Relaxed crystal structures

BaPb(BO3)2 (R-3), relaxed in HSE06:
{"group": "R-3", "cell": {"a": 5.093, "c": 18.218}, "sites": [["Ba", "3a", 0, 0, 0], ["Pb", "3b", 0, 0, 0.5], ["B", "6c", 0, 0, 0.2327], ["O", "18f", 0.0468, 0.2899, 0.2366]]}

K2Hf(BO3)2 (R-3m), relaxed in HSE06:
{"group": "R-3m", "cell": {"a": 5.27, "c": 17.813}, "sites": [["K", "6c", 0, 0, 0.2097], ["Hf", "3a", 0, 0, 0], ["B", "6c", 0, 0, 0.4019], ["O", "18h", 0.1505, 0.8495, 0.5973]]}

LuGa(BO3)2 (R-3), relaxed in HSE06:
{"group": "R-3", "cell": {"a": 4.727, "c": 15.352}, "sites": [["Lu", "3a", 0, 0, 0], ["Ga", "3b", 0, 0, 0.5], ["B", "6c", 0, 0, 0.2404], ["O", "18f", 0.0262, 0.3025, 0.2434]]}

BaHf(BO3)2 (R-3), relaxed in HSE06:
{"group": "R-3", "cell": {"a": 5.144, "c": 17.18}, "sites": [["Ba", "3a", 0, 0, 0], ["Hf", "3b", 0, 0, 0.5], ["B", "6c", 0, 0, 0.2367], ["O", "18f", 0.0892, 0.2993, 0.2385]]}
